Relaxed structures: I4/mmm WSi2(110) on R3m BaTiO3(11-20)

5 cells of WSi2(110) on 4 of BaTiO3(11-20), with [3-3-1] along [1-10-1]; the film is strained by +2.2% and +0.5% in the plane and −0.1% along its normal. The learned potential PET-MAD placed the film on the substrate, for up to three pairs of terminations. DFT then relaxed up to 6 Å on each side of the interface, with the rest of the substrate held and the rest of the film rigid, and the same atoms of each slab alone.

The strained slab of I4/mmm WSi2(110) alone (60 Si and 30 W atoms), relaxed in r2SCAN+rVV10:
90
Lattice="-8.0031 0 0 3.9709 -11.3289 0 0 0 25.6" pbc="T T F"
Si -3.469 -11.303 7.121
Si -4.679 -9.121 7.121
Si 0.539 -9.037 7.121
Si -0.671 -6.856 7.121
Si -3.457 -6.772 7.121
Si -4.667 -4.59 7.121
Si 0.551 -4.506 7.121
Si -0.659 -2.324 7.121
Si -3.445 -2.24 7.121
Si -4.654 -0.058 7.121
W -2.07 -9.079 7.253
W 1.937 -6.813 7.253
W -2.058 -4.548 7.253
W -6.053 -2.282 7.253
W -2.046 -0.016 7.253
W -4.074 -10.212 9.437
Si -1.418 -10.202 9.386
Si 1.273 -10.223 9.386
Si -2.722 -7.957 9.386
W -0.066 -7.947 9.437
Si 2.59 -7.936 9.386
W -4.062 -5.681 9.437
Si -1.406 -5.67 9.386
Si 1.285 -5.691 9.386
Si -5.401 -3.404 9.386
Si -2.71 -3.425 9.386
W -0.054 -3.415 9.437
Si -6.705 -1.16 9.386
W -4.049 -1.149 9.437
Si -1.394 -1.139 9.386
Si -4.735 -9.083 11.665
W -2.071 -9.079 11.672
Si 0.594 -9.075 11.666
Si -3.401 -6.809 11.666
Si -0.727 -6.818 11.665
W 1.937 -6.813 11.672
Si -4.723 -4.552 11.665
W -2.058 -4.548 11.672
Si 0.607 -4.543 11.666
W -6.054 -2.282 11.672
Si -3.389 -2.278 11.665
Si -0.715 -2.286 11.665
Si -7.384 -0.012 11.666
Si -4.71 -0.02 11.665
W -2.046 -0.016 11.672
W -4.074 -10.213 13.921
Si -1.415 -10.202 13.921
Si 1.268 -10.222 13.921
Si -2.727 -7.956 13.921
W -0.066 -7.947 13.921
Si 2.593 -7.936 13.921
W -4.062 -5.681 13.921
Si -1.403 -5.67 13.921
Si 1.281 -5.691 13.921
Si -5.398 -3.404 13.921
Si -2.715 -3.425 13.921
W -0.054 -3.415 13.921
Si -6.71 -1.159 13.921
W -4.05 -1.149 13.921
Si -1.391 -1.138 13.921
W -2.068 -9.078 16.12
W 1.939 -6.812 16.12
W -2.056 -4.547 16.12
W -6.052 -2.281 16.12
W -2.044 -0.015 16.12
Si -4.734 -9.082 16.191
Si 0.595 -9.075 16.189
Si -3.401 -6.81 16.189
Si -0.726 -6.816 16.191
Si -4.721 -4.55 16.191
Si 0.607 -4.544 16.189
Si -3.389 -2.278 16.189
Si -0.714 -2.285 16.191
Si -7.384 -0.012 16.189
Si -4.709 -0.019 16.191
W -4.071 -10.213 18.303
W -0.063 -7.947 18.303
W -4.059 -5.682 18.303
W -0.051 -3.416 18.303
W -4.046 -1.15 18.303
Si 1.287 -10.238 18.45
Si -2.709 -7.972 18.45
Si 1.299 -5.706 18.45
Si -2.696 -3.44 18.45
Si -6.692 -1.174 18.45
Si -1.431 -10.185 18.451
Si 2.577 -7.919 18.451
Si -1.419 -5.653 18.451
Si -5.414 -3.387 18.451
Si -1.406 -1.122 18.451
